Relaxed structures from a DFT study of C (Fd-3m); under a constant hydrostatic pressure of 4 GPa, in tension along [100]

They can include metastable forms, forms that only their symmetry keeps from distorting, and reference structures, such as a clean host or a free molecule. Many lattices were held, and may come from another functional.

The crystal (C), relaxed in r2SCAN with its tensile strain held at 1% and its other strains free, under a hydrostatic pressure of 4 GPa:
{"group": "I4_1/amd", "origin": 2, "cell": {"a": 2.507, "c": 3.584}, "sites": [["C", "4b", 0, 0.25, 0.375]]}

The crystal (C), relaxed in r2SCAN with its tensile strain held at 2.5% and its other strains free, under a hydrostatic pressure of 4 GPa:
{"group": "I4_1/amd", "origin": 2, "cell": {"a": 2.503, "c": 3.637}, "sites": [["C", "4b", 0, 0.25, 0.375]]}

The crystal (C), relaxed in r2SCAN with its tensile strain held at 5% and its other strains free, under a hydrostatic pressure of 4 GPa:
{"group": "I4_1/amd", "origin": 2, "cell": {"a": 2.5, "c": 3.726}, "sites": [["C", "4b", 0, 0.25, 0.375]]}

The crystal (C), relaxed in r2SCAN with its tensile strain held at 7.5% and its other strains free, under a hydrostatic pressure of 4 GPa:
{"group": "I4_1/amd", "origin": 2, "cell": {"a": 2.497, "c": 3.814}, "sites": [["C", "4b", 0, 0.25, 0.375]]}

The crystal (C), relaxed in r2SCAN with its tensile strain held at 10% and its other strains free, under a hydrostatic pressure of 4 GPa:
{"group": "I4_1/amd", "origin": 2, "cell": {"a": 2.495, "c": 3.903}, "sites": [["C", "4b", 0, 0.25, 0.375]]}

The crystal (C), relaxed in r2SCAN with its tensile strain held at 12.5% and its other strains free, under a hydrostatic pressure of 4 GPa:
{"group": "I4_1/amd", "origin": 2, "cell": {"a": 2.496, "c": 3.992}, "sites": [["C", "4b", 0, 0.25, 0.375]]}

The crystal (C), relaxed in r2SCAN with its tensile strain held at 15% and its other strains free, under a hydrostatic pressure of 4 GPa:
{"group": "I4_1/amd", "origin": 2, "cell": {"a": 2.498, "c": 4.08}, "sites": [["C", "4b", 0, 0.25, 0.375]]}

The crystal (C), relaxed in r2SCAN with its tensile strain held at 17.5% and its other strains free, under a hydrostatic pressure of 4 GPa:
{"group": "I4_1/amd", "origin": 2, "cell": {"a": 2.502, "c": 4.169}, "sites": [["C", "4b", 0, 0.25, 0.375]]}

The crystal (C), relaxed in r2SCAN with its tensile strain held at 20% and its other strains free, under a hydrostatic pressure of 4 GPa:
{"group": "I4_1/amd", "origin": 2, "cell": {"a": 2.508, "c": 4.258}, "sites": [["C", "4b", 0, 0.25, 0.375]]}

The crystal (C), relaxed in r2SCAN with its tensile strain held at 22.5% and its other strains free, under a hydrostatic pressure of 4 GPa:
{"group": "I4_1/amd", "origin": 2, "cell": {"a": 2.514, "c": 4.347}, "sites": [["C", "4b", 0, 0.25, 0.375]]}

The crystal (C), relaxed in r2SCAN with its tensile strain held at 25% and its other strains free, under a hydrostatic pressure of 4 GPa:
{"group": "I4_1/amd", "origin": 2, "cell": {"a": 2.521, "c": 4.435}, "sites": [["C", "4b", 0, 0.25, 0.375]]}

The crystal (C), relaxed in r2SCAN with its tensile strain held at 27.5% and its other strains free, under a hydrostatic pressure of 4 GPa:
{"group": "I4_1/amd", "origin": 2, "cell": {"a": 2.529, "c": 4.524}, "sites": [["C", "4b", 0, 0.25, 0.375]]}

The crystal (C), relaxed in r2SCAN with its tensile strain held at 30% and its other strains free, under a hydrostatic pressure of 4 GPa:
{"group": "I4_1/amd", "origin": 2, "cell": {"a": 2.539, "c": 4.613}, "sites": [["C", "4b", 0, 0.25, 0.375]]}

The crystal (C), relaxed in r2SCAN with its tensile strain held at 32.5% and its other strains free, under a hydrostatic pressure of 4 GPa:
{"group": "I4_1/amd", "origin": 2, "cell": {"a": 2.549, "c": 4.701}, "sites": [["C", "4b", 0, 0.25, 0.375]]}

The crystal (C), relaxed in r2SCAN with its tensile strain held at 35% and its other strains free, under a hydrostatic pressure of 4 GPa:
{"group": "I4_1/amd", "origin": 2, "cell": {"a": 2.561, "c": 4.79}, "sites": [["C", "4b", 0, 0.25, 0.375]]}

The crystal (C), relaxed in r2SCAN with its tensile strain held at 40% and its other strains free, under a hydrostatic pressure of 4 GPa:
{"group": "I4_1/amd", "origin": 2, "cell": {"a": 2.586, "c": 4.968}, "sites": [["C", "4b", 0, 0.25, 0.375]]}

The crystal (C), relaxed in r2SCAN with its tensile strain held at 42.5% and its other strains free, under a hydrostatic pressure of 4 GPa:
{"group": "I4_1/amd", "origin": 2, "cell": {"a": 2.595, "c": 5.056}, "sites": [["C", "4b", 0, 0.25, 0.375]]}

The crystal (C), relaxed in r2SCAN with its tensile strain held at 37.5% and its other strains free, under a hydrostatic pressure of 4 GPa:
{"group": "I4_1/amd", "origin": 2, "cell": {"a": 2.572, "c": 4.879}, "sites": [["C", "4b", 0, 0.25, 0.375]]}

The crystal (C), relaxed in PBEsol with its tensile strain held at 1% and its other strains free, under a hydrostatic pressure of 4 GPa:
{"group": "I4_1/amd", "origin": 2, "cell": {"a": 2.503, "c": 3.58}, "sites": [["C", "4b", 0, 0.25, 0.375]]}

The crystal (C), relaxed in PBEsol with its tensile strain held at 2.5% and its other strains free, under a hydrostatic pressure of 4 GPa:
{"group": "I4_1/amd", "origin": 2, "cell": {"a": 2.499, "c": 3.633}, "sites": [["C", "4b", 0, 0.25, 0.375]]}

The crystal (C), relaxed in PBEsol with its tensile strain held at 5% and its other strains free, under a hydrostatic pressure of 4 GPa:
{"group": "I4_1/amd", "origin": 2, "cell": {"a": 2.494, "c": 3.721}, "sites": [["C", "4b", 0, 0.25, 0.375]]}

The crystal (C), relaxed in PBEsol with its tensile strain held at 7.5% and its other strains free, under a hydrostatic pressure of 4 GPa:
{"group": "I4_1/amd", "origin": 2, "cell": {"a": 2.491, "c": 3.81}, "sites": [["C", "4b", 0, 0.25, 0.375]]}

The crystal (C), relaxed in PBEsol with its tensile strain held at 10% and its other strains free, under a hydrostatic pressure of 4 GPa:
{"group": "I4_1/amd", "origin": 2, "cell": {"a": 2.489, "c": 3.898}, "sites": [["C", "4b", 0, 0.25, 0.375]]}

The crystal (C), relaxed in PBEsol with its tensile strain held at 12.5% and its other strains free, under a hydrostatic pressure of 4 GPa:
{"group": "I4_1/amd", "origin": 2, "cell": {"a": 2.487, "c": 3.987}, "sites": [["C", "4b", 0, 0.25, 0.375]]}

The crystal (C), relaxed in PBEsol with its tensile strain held at 15% and its other strains free, under a hydrostatic pressure of 4 GPa:
{"group": "I4_1/amd", "origin": 2, "cell": {"a": 2.488, "c": 4.076}, "sites": [["C", "4b", 0, 0.25, 0.375]]}

The crystal (C), relaxed in PBEsol with its tensile strain held at 17.5% and its other strains free, under a hydrostatic pressure of 4 GPa:
{"group": "I4_1/amd", "origin": 2, "cell": {"a": 2.49, "c": 4.164}, "sites": [["C", "4b", 0, 0.25, 0.375]]}

The crystal (C), relaxed in PBEsol with its tensile strain held at 20% and its other strains free, under a hydrostatic pressure of 4 GPa:
{"group": "I4_1/amd", "origin": 2, "cell": {"a": 2.493, "c": 4.253}, "sites": [["C", "4b", 0, 0.25, 0.375]]}

The crystal (C), relaxed in PBEsol with its tensile strain held at 22.5% and its other strains free, under a hydrostatic pressure of 4 GPa:
{"group": "I4_1/amd", "origin": 2, "cell": {"a": 2.499, "c": 4.341}, "sites": [["C", "4b", 0, 0.25, 0.375]]}

The crystal (C), relaxed in PBEsol with its tensile strain held at 25% and its other strains free, under a hydrostatic pressure of 4 GPa:
{"group": "I4_1/amd", "origin": 2, "cell": {"a": 2.505, "c": 4.43}, "sites": [["C", "4b", 0, 0.25, 0.375]]}

The crystal (C), relaxed in PBEsol with its tensile strain held at 27.5% and its other strains free, under a hydrostatic pressure of 4 GPa:
{"group": "I4_1/amd", "origin": 2, "cell": {"a": 2.512, "c": 4.519}, "sites": [["C", "4b", 0, 0.25, 0.375]]}

The crystal (C), relaxed in PBEsol with its tensile strain held at 30% and its other strains free, under a hydrostatic pressure of 4 GPa:
{"group": "I4_1/amd", "origin": 2, "cell": {"a": 2.52, "c": 4.607}, "sites": [["C", "4b", 0, 0.25, 0.375]]}

The crystal (C), relaxed in PBEsol with its tensile strain held at 32.5% and its other strains free, under a hydrostatic pressure of 4 GPa:
{"group": "I4_1/amd", "origin": 2, "cell": {"a": 2.529, "c": 4.696}, "sites": [["C", "4b", 0, 0.25, 0.375]]}

The crystal (C), relaxed in PBEsol with its tensile strain held at 35% and its other strains free, under a hydrostatic pressure of 4 GPa:
{"group": "I4_1/amd", "origin": 2, "cell": {"a": 2.539, "c": 4.785}, "sites": [["C", "4b", 0, 0.25, 0.375]]}

The crystal (C), relaxed in PBEsol with its tensile strain held at 40% and its other strains free, under a hydrostatic pressure of 4 GPa:
{"group": "I4_1/amd", "origin": 2, "cell": {"a": 2.56, "c": 4.962}, "sites": [["C", "4b", 0, 0.25, 0.375]]}

The crystal (C), relaxed in PBEsol with its tensile strain held at 42.5% and its other strains free, under a hydrostatic pressure of 4 GPa:
{"group": "I4_1/amd", "origin": 2, "cell": {"a": 2.564, "c": 5.05}, "sites": [["C", "4b", 0, 0.25, 0.375]]}

The crystal (C), relaxed in PBEsol with its tensile strain held at 45% and its other strains free, under a hydrostatic pressure of 4 GPa:
{"group": "I4_1/amd", "origin": 2, "cell": {"a": 2.568, "c": 5.139}, "sites": [["C", "4b", 0, 0.25, 0.375]]}

The crystal (C), relaxed in PBEsol with its tensile strain held at 37.5% and its other strains free, under a hydrostatic pressure of 4 GPa:
{"group": "I4_1/amd", "origin": 2, "cell": {"a": 2.549, "c": 4.873}, "sites": [["C", "4b", 0, 0.25, 0.375]]}

The crystal (C), relaxed in RPBE with its tensile strain held at 1% and its other strains free, under a hydrostatic pressure of 4 GPa:
{"group": "I4_1/amd", "origin": 2, "cell": {"a": 2.527, "c": 3.613}, "sites": [["C", "4b", 0, 0.25, 0.375]]}

The crystal (C), relaxed in RPBE with its tensile strain held at 2.5% and its other strains free, under a hydrostatic pressure of 4 GPa:
{"group": "I4_1/amd", "origin": 2, "cell": {"a": 2.523, "c": 3.666}, "sites": [["C", "4b", 0, 0.25, 0.375]]}

The crystal (C), relaxed in RPBE with its tensile strain held at 5% and its other strains free, under a hydrostatic pressure of 4 GPa:
{"group": "I4_1/amd", "origin": 2, "cell": {"a": 2.519, "c": 3.756}, "sites": [["C", "4b", 0, 0.25, 0.375]]}

The crystal (C), relaxed in RPBE with its tensile strain held at 7.5% and its other strains free, under a hydrostatic pressure of 4 GPa:
{"group": "I4_1/amd", "origin": 2, "cell": {"a": 2.517, "c": 3.845}, "sites": [["C", "4b", 0, 0.25, 0.375]]}

The crystal (C), relaxed in RPBE with its tensile strain held at 10% and its other strains free, under a hydrostatic pressure of 4 GPa:
{"group": "I4_1/amd", "origin": 2, "cell": {"a": 2.516, "c": 3.935}, "sites": [["C", "4b", 0, 0.25, 0.375]]}

The crystal (C), relaxed in RPBE with its tensile strain held at 12.5% and its other strains free, under a hydrostatic pressure of 4 GPa:
{"group": "I4_1/amd", "origin": 2, "cell": {"a": 2.515, "c": 4.024}, "sites": [["C", "4b", 0, 0.25, 0.375]]}

The crystal (C), relaxed in RPBE with its tensile strain held at 15% and its other strains free, under a hydrostatic pressure of 4 GPa:
{"group": "I4_1/amd", "origin": 2, "cell": {"a": 2.517, "c": 4.113}, "sites": [["C", "4b", 0, 0.25, 0.375]]}

The crystal (C), relaxed in RPBE with its tensile strain held at 17.5% and its other strains free, under a hydrostatic pressure of 4 GPa:
{"group": "I4_1/amd", "origin": 2, "cell": {"a": 2.52, "c": 4.203}, "sites": [["C", "4b", 0, 0.25, 0.375]]}

The crystal (C), relaxed in RPBE with its tensile strain held at 20% and its other strains free, under a hydrostatic pressure of 4 GPa:
{"group": "I4_1/amd", "origin": 2, "cell": {"a": 2.527, "c": 4.292}, "sites": [["C", "4b", 0, 0.25, 0.375]]}

The crystal (C), relaxed in RPBE with its tensile strain held at 22.5% and its other strains free, under a hydrostatic pressure of 4 GPa:
{"group": "I4_1/amd", "origin": 2, "cell": {"a": 2.533, "c": 4.382}, "sites": [["C", "4b", 0, 0.25, 0.375]]}

The crystal (C), relaxed in RPBE with its tensile strain held at 25% and its other strains free, under a hydrostatic pressure of 4 GPa:
{"group": "I4_1/amd", "origin": 2, "cell": {"a": 2.54, "c": 4.471}, "sites": [["C", "4b", 0, 0.25, 0.375]]}

The crystal (C), relaxed in RPBE with its tensile strain held at 27.5% and its other strains free, under a hydrostatic pressure of 4 GPa:
{"group": "I4_1/amd", "origin": 2, "cell": {"a": 2.548, "c": 4.561}, "sites": [["C", "4b", 0, 0.25, 0.375]]}

The crystal (C), relaxed in RPBE with its tensile strain held at 30% and its other strains free, under a hydrostatic pressure of 4 GPa:
{"group": "I4_1/amd", "origin": 2, "cell": {"a": 2.557, "c": 4.65}, "sites": [["C", "4b", 0, 0.25, 0.375]]}

The crystal (C), relaxed in RPBE with its tensile strain held at 32.5% and its other strains free, under a hydrostatic pressure of 4 GPa:
{"group": "I4_1/amd", "origin": 2, "cell": {"a": 2.568, "c": 4.739}, "sites": [["C", "4b", 0, 0.25, 0.375]]}

The crystal (C), relaxed in RPBE with its tensile strain held at 35% and its other strains free, under a hydrostatic pressure of 4 GPa:
{"group": "I4_1/amd", "origin": 2, "cell": {"a": 2.58, "c": 4.829}, "sites": [["C", "4b", 0, 0.25, 0.375]]}

The crystal (C), relaxed in RPBE with its tensile strain held at 40% and its other strains free, under a hydrostatic pressure of 4 GPa:
{"group": "I4_1/amd", "origin": 2, "cell": {"a": 2.605, "c": 5.008}, "sites": [["C", "4b", 0, 0.25, 0.375]]}

The crystal (C), relaxed in RPBE with its tensile strain held at 42.5% and its other strains free, under a hydrostatic pressure of 4 GPa:
{"group": "I4_1/amd", "origin": 2, "cell": {"a": 2.614, "c": 5.097}, "sites": [["C", "4b", 0, 0.25, 0.375]]}

The crystal (C), relaxed in RPBE with its tensile strain held at 37.5% and its other strains free, under a hydrostatic pressure of 4 GPa:
{"group": "I4_1/amd", "origin": 2, "cell": {"a": 2.592, "c": 4.918}, "sites": [["C", "4b", 0, 0.25, 0.375]]}
